Relaxed structures from a DFT study of Fe on Al's site in Al (Fm-3m)

They can include metastable forms and reference structures, such as a clean host or a free molecule. Learned potentials proposed many of the starting structures, and made any amorphous part.

A periodic cell (Al215Fe, net moment 1.8 μB), relaxed in r2SCAN:
216
Lattice="0 11.9864 11.9864 11.9864 0 11.9864 11.9864 11.9864 0" pbc="T T T"
Fe 0 0 0
Al 1.948 1.948 0
Al 3.988 3.988 0
Al 5.993 5.993 0
Al 7.998 7.998 0
Al 10.038 10.038 0
Al 1.948 0 1.948
Al 0 1.948 1.948
Al 11.986 10.038 1.948
Al 10.038 11.986 1.948
Al 5.99 3.995 1.999
Al 3.995 5.99 1.999
Al 7.991 5.996 1.999
Al 5.996 7.991 1.999
Al 3.988 0 3.988
Al 5.99 1.999 3.995
Al 0 3.988 3.988
Al 3.988 3.988 3.988
Al 7.99 3.997 3.997
Al 1.999 5.99 3.995
Al 5.993 5.993 3.997
Al 9.987 5.996 3.995
Al 3.997 7.99 3.997
Al 7.998 7.998 3.988
Al 11.986 7.998 3.988
Al 5.996 9.987 3.995
Al 10.003 10.003 3.978
Al 13.97 10.003 3.978
Al 7.998 11.986 3.988
Al 11.986 11.986 4.016
Al 10.003 13.97 3.978
Al 13.97 13.97 3.978
Al 5.993 0 5.993
Al 3.995 1.999 5.99
Al 7.991 1.999 5.996
Al 1.999 3.995 5.99
Al 5.993 3.997 5.993
Al 9.987 3.995 5.996
Al 0 5.993 5.993
Al 3.997 5.993 5.993
Al 7.99 5.993 5.993
Al 11.986 5.993 5.993
Al 1.999 7.991 5.996
Al 5.993 7.99 5.993
Al 9.987 7.991 5.99
Al 3.995 9.987 5.996
Al 7.991 9.987 5.99
Al 11.986 9.987 5.997
Al 5.993 11.986 5.993
Al 9.987 11.986 5.997
Al 13.985 11.986 5.997
Al 11.986 13.985 5.997
Al 7.998 0 7.998
Al 5.996 1.999 7.991
Al 3.997 3.997 7.99
Al 7.998 3.988 7.998
Al 11.986 3.988 7.998
Al 1.999 5.996 7.991
Al 5.993 5.993 7.99
Al 9.987 5.99 7.991
Al 0 7.998 7.998
Al 3.988 7.998 7.998
Al 7.99 7.99 7.99
Al 11.986 7.989 7.989
Al 5.99 9.987 7.991
Al 9.987 9.987 7.989
Al 13.985 9.987 7.989
Al 3.988 11.986 7.998
Al 7.989 11.986 7.989
Al 11.986 11.986 7.993
Al 15.984 11.986 7.989
Al 9.987 13.985 7.989
Al 13.985 13.985 7.989
Al 11.986 15.984 7.989
Al 10.038 0 10.038
Al 11.986 1.948 10.038
Al 5.996 3.995 9.987
Al 10.003 3.978 10.003
Al 13.97 3.978 10.003
Al 3.995 5.996 9.987
Al 7.991 5.99 9.987
Al 11.986 5.997 9.987
Al 5.99 7.991 9.987
Al 9.987 7.989 9.987
Al 13.985 7.989 9.987
Al 0 10.038 10.038
Al 3.978 10.003 10.003
Al 7.989 9.987 9.987
Al 11.986 9.988 9.988
Al 15.984 9.987 9.987
Al 19.995 10.003 10.003
Al 1.948 11.986 10.038
Al 5.997 11.986 9.987
Al 9.988 11.986 9.988
Al 13.985 11.986 9.988
Al 17.976 11.986 9.987
Al 3.978 13.97 10.003
Al 7.989 13.985 9.987
Al 11.986 13.985 9.988
Al 15.984 13.985 9.987
Al 19.995 13.97 10.003
Al 9.987 15.984 9.987
Al 13.985 15.984 9.987
Al 11.986 17.976 9.987
Al 10.003 19.995 10.003
Al 13.97 19.995 10.003
Al 10.038 1.948 11.986
Al 7.998 3.988 11.986
Al 11.986 4.016 11.986
Al 5.993 5.993 11.986
Al 9.987 5.997 11.986
Al 13.985 5.997 11.986
Al 3.988 7.998 11.986
Al 7.989 7.989 11.986
Al 11.986 7.993 11.986
Al 15.984 7.989 11.986
Al 1.948 10.038 11.986
Al 5.997 9.987 11.986
Al 9.988 9.988 11.986
Al 13.985 9.988 11.986
Al 17.976 9.987 11.986
Al 4.016 11.986 11.986
Al 7.993 11.986 11.986
Al 11.986 11.986 11.986
Al 15.98 11.986 11.986
Al 19.957 11.986 11.986
Al 5.997 13.985 11.986
Al 9.988 13.985 11.986
Al 13.985 13.985 11.986
Al 17.976 13.985 11.986
Al 7.989 15.984 11.986
Al 11.986 15.98 11.986
Al 15.984 15.984 11.986
Al 9.987 17.976 11.986
Al 13.985 17.976 11.986
Al 11.986 19.957 11.986
Al 10.003 3.978 13.97
Al 13.97 3.978 13.97
Al 11.986 5.997 13.985
Al 9.987 7.989 13.985
Al 13.985 7.989 13.985
Al 3.978 10.003 13.97
Al 7.989 9.987 13.985
Al 11.986 9.988 13.985
Al 15.984 9.987 13.985
Al 19.995 10.003 13.97
Al 5.997 11.986 13.985
Al 9.988 11.986 13.985
Al 13.985 11.986 13.985
Al 17.976 11.986 13.985
Al 3.978 13.97 13.97
Al 7.989 13.985 13.985
Al 11.986 13.985 13.985
Al 15.984 13.985 13.985
Al 19.995 13.97 13.97
Al 9.987 15.984 13.985
Al 13.985 15.984 13.985
Al 17.983 15.981 13.986
Al 11.986 17.976 13.985
Al 15.981 17.983 13.986
Al 19.978 17.977 13.986
Al 10.003 19.995 13.97
Al 13.97 19.995 13.97
Al 17.977 19.978 13.986
Al 11.986 7.989 15.984
Al 9.987 9.987 15.984
Al 13.985 9.987 15.984
Al 7.989 11.986 15.984
Al 11.986 11.986 15.98
Al 15.984 11.986 15.984
Al 9.987 13.985 15.984
Al 13.985 13.985 15.984
Al 17.983 13.986 15.981
Al 11.986 15.984 15.984
Al 15.983 15.983 15.983
Al 19.985 15.975 15.975
Al 13.986 17.983 15.981
Al 17.98 17.98 15.983
Al 21.974 17.977 15.981
Al 15.975 19.985 15.975
Al 19.976 19.976 15.983
Al 17.977 21.974 15.981
Al 11.986 9.987 17.976
Al 9.987 11.986 17.976
Al 13.985 11.986 17.976
Al 11.986 13.985 17.976
Al 15.981 13.986 17.983
Al 19.978 13.986 17.977
Al 13.986 15.981 17.983
Al 17.98 15.983 17.98
Al 21.974 15.981 17.977
Al 15.983 17.98 17.98
Al 19.976 17.98 17.98
Al 13.986 19.978 17.977
Al 17.98 19.976 17.98
Al 21.974 19.978 17.983
Al 15.981 21.974 17.977
Al 19.978 21.974 17.983
Al 10.003 10.003 19.995
Al 13.97 10.003 19.995
Al 11.986 11.986 19.957
Al 10.003 13.97 19.995
Al 13.97 13.97 19.995
Al 17.977 13.986 19.978
Al 15.975 15.975 19.985
Al 19.976 15.983 19.976
Al 13.986 17.977 19.978
Al 17.98 17.98 19.976
Al 21.974 17.983 19.978
Al 15.983 19.976 19.976
Al 19.985 19.985 19.985
Al 17.983 21.974 19.978
Al 17.977 15.981 21.974
Al 15.981 17.977 21.974
Al 19.978 17.983 21.974
Al 17.983 19.978 21.974
